Relaxed structures: P63/mmc NiSb(10-10) on Pa-3 SrN2O6(100)

6 cells of NiSb(10-10) on 2 of SrN2O6(100), with [1-210] along [010]; the film is strained by +0.4% and −1.9% in the plane and +0.8% along its normal. The learned potential PET-MAD placed the film on the substrate, for up to three pairs of terminations. DFT then relaxed up to 6 Å on each side of the interface, with the rest of the substrate held and the rest of the film rigid, and the same atoms of each slab alone.

The strained slab of P63/mmc NiSb(10-10) alone (48 Ni and 48 Sb atoms), relaxed in r2SCAN+rVV10:
96
Lattice="7.684 0 0 0 15.3681 0 0 0 25.6" pbc="T T F"
Sb 0.155 3.024 6.602
Sb 3.997 3.026 6.602
Sb 0.155 8.147 6.602
Sb 3.997 8.148 6.602
Sb 0.155 13.27 6.602
Sb 3.997 13.27 6.602
Ni 2.076 1.78 7.778
Ni 5.918 1.78 7.778
Ni 2.076 4.269 7.779
Ni 5.918 4.27 7.779
Ni 2.076 6.902 7.778
Ni 5.918 6.902 7.779
Ni 2.076 9.392 7.779
Ni 5.918 9.392 7.779
Ni 2.076 12.025 7.779
Ni 5.918 12.025 7.779
Ni 2.076 14.515 7.779
Ni 5.918 14.515 7.779
Sb 0.155 0.463 8.74
Sb 3.997 0.463 8.74
Sb 0.155 5.586 8.74
Sb 3.997 5.586 8.74
Sb 0.155 10.709 8.74
Sb 3.997 10.709 8.74
Sb 2.076 3.025 9.991
Sb 5.918 3.025 9.991
Sb 2.076 8.147 9.991
Sb 5.918 8.147 9.991
Sb 2.076 13.27 9.991
Sb 5.918 13.27 9.991
Ni 0.155 1.739 11.092
Ni 3.997 1.739 11.092
Ni 0.155 4.31 11.092
Ni 3.997 4.31 11.092
Ni 0.155 6.862 11.092
Ni 3.997 6.862 11.092
Ni 0.156 9.433 11.092
Ni 3.997 9.433 11.092
Ni 0.155 11.984 11.092
Ni 3.997 11.984 11.092
Ni 0.155 14.556 11.092
Ni 3.997 14.556 11.092
Sb 2.076 0.464 12.247
Sb 5.918 0.464 12.247
Sb 2.076 5.586 12.247
Sb 5.918 5.586 12.247
Sb 2.076 10.709 12.247
Sb 5.918 10.709 12.247
Sb 0.156 3.025 13.352
Sb 3.998 3.025 13.352
Sb 0.156 8.148 13.352
Sb 3.998 8.148 13.352
Sb 0.156 13.27 13.352
Sb 3.998 13.27 13.352
Ni 2.076 1.752 14.496
Ni 5.918 1.752 14.496
Ni 2.077 4.298 14.497
Ni 5.919 4.298 14.497
Ni 2.076 6.875 14.496
Ni 5.918 6.875 14.496
Ni 2.077 9.421 14.497
Ni 5.919 9.421 14.497
Ni 2.076 11.998 14.496
Ni 5.918 11.998 14.496
Ni 2.077 14.543 14.497
Ni 5.919 14.543 14.497
Sb 0.155 0.463 15.596
Sb 3.997 0.463 15.596
Sb 0.155 5.586 15.596
Sb 3.997 5.586 15.596
Sb 0.155 10.709 15.596
Sb 3.997 10.709 15.596
Sb 2.076 3.024 16.837
Sb 5.918 3.024 16.837
Sb 2.076 8.147 16.837
Sb 5.918 8.147 16.837
Sb 2.076 13.269 16.837
Sb 5.918 13.269 16.837
Ni 0.155 1.709 17.794
Ni 3.997 1.709 17.794
Ni 0.154 4.338 17.792
Ni 3.996 4.338 17.792
Ni 0.155 6.832 17.794
Ni 3.997 6.832 17.794
Ni 0.154 9.461 17.792
Ni 3.996 9.461 17.792
Ni 0.155 11.954 17.794
Ni 3.997 11.954 17.794
Ni 0.154 14.584 17.792
Ni 3.996 14.584 17.792
Sb 2.078 0.462 18.99
Sb 5.92 0.462 18.99
Sb 2.078 5.585 18.99
Sb 5.92 5.585 18.99
Sb 2.078 10.708 18.99
Sb 5.92 10.708 18.99
